Relaxed surfaces of Sr3Al2Li2N4O (P21/c)

Miller indices refer to the conventional cell with roughly a = 15.6 Å, b = 7.0 Å, c = 6.0 Å, beta = 97.4°. A slab's termination, or an adsorbate's site, needn't be the most stable one. Unless it was free, the lattice is the bulk crystal's, which may come from another functional.

A (100) slab (16 Al, 16 Li, 32 N, 8 O and 24 Sr atoms), relaxed in r2SCAN:
96
Lattice="7.2128 0 0 0 12.0179 0 0 0 29.8405" pbc="T T F"
Sr 6.274 1.808 8.144
Sr 4.464 4.813 8.144
Sr 6.274 7.817 8.144
Sr 4.464 10.822 8.144
Li 2.852 1.305 8.636
Li 0.674 4.31 8.636
Li 2.852 7.314 8.636
Li 0.674 10.319 8.636
N 4.181 2.674 9.131
N 6.558 5.679 9.131
N 4.181 8.683 9.131
N 6.558 11.688 9.131
N 1.178 2.238 9.205
N 2.348 5.242 9.205
N 1.178 8.246 9.205
N 2.348 11.251 9.205
Al 1.004 0.39 9.859
Al 2.522 3.394 9.859
Al 1.004 6.399 9.859
Al 2.522 9.403 9.859
Li 0.291 2.482 11.003
Al 4.622 2.531 11.03
Li 3.235 5.486 11.003
Al 6.117 5.535 11.03
Li 0.291 8.491 11.003
Al 4.622 8.54 11.03
Li 3.235 11.495 11.003
Al 6.117 11.544 11.03
N 0.56 0.425 11.667
N 4.691 0.674 11.658
N 2.966 3.429 11.667
N 6.048 3.678 11.658
N 0.56 6.434 11.667
N 4.691 6.683 11.658
N 2.966 9.438 11.667
N 6.048 9.687 11.658
Sr 2.625 1.447 13.24
Sr 0.901 4.452 13.24
Sr 2.625 7.456 13.24
Sr 0.901 10.461 13.24
Sr 6.256 1.515 13.524
Sr 4.483 4.519 13.524
Sr 6.256 7.524 13.524
Sr 4.483 10.528 13.524
O 0.882 2.497 14.842
O 2.644 5.501 14.842
O 0.882 8.506 14.842
O 2.644 11.51 14.842
O 4.488 2.481 14.983
O 6.25 5.485 14.983
O 4.488 8.49 14.983
O 6.25 11.494 14.983
Sr 0.877 0.458 16.301
Sr 2.649 3.463 16.301
Sr 0.877 6.467 16.301
Sr 2.649 9.472 16.301
Sr 4.507 0.526 16.585
Sr 6.232 3.53 16.585
Sr 4.507 6.535 16.585
Sr 6.232 9.539 16.585
N 2.442 1.299 18.167
N 6.572 1.548 18.158
N 1.084 4.304 18.167
N 4.166 4.553 18.158
N 2.442 7.308 18.167
N 6.572 7.557 18.158
N 1.084 10.313 18.167
N 4.166 10.562 18.158
Al 1.016 2.447 18.795
Li 3.897 2.496 18.821
Al 2.51 5.451 18.795
Li 6.841 5.5 18.821
Al 1.016 8.456 18.795
Li 3.897 8.505 18.821
Al 2.51 11.46 18.795
Li 6.841 11.509 18.821
Al 6.129 1.583 19.966
Al 4.61 4.588 19.966
Al 6.129 7.592 19.966
Al 4.61 10.597 19.966
N 4.784 2.74 20.62
N 5.955 5.744 20.62
N 4.784 8.749 20.62
N 5.955 11.753 20.62
N 0.574 2.303 20.694
N 2.952 5.308 20.694
N 0.574 8.312 20.694
N 2.952 11.317 20.694
Li 4.281 0.668 21.189
Li 6.458 3.672 21.189
Li 4.281 6.677 21.189
Li 6.458 9.681 21.189
Sr 0.858 0.165 21.68
Sr 2.668 3.169 21.68
Sr 0.858 6.174 21.68
Sr 2.668 9.178 21.68
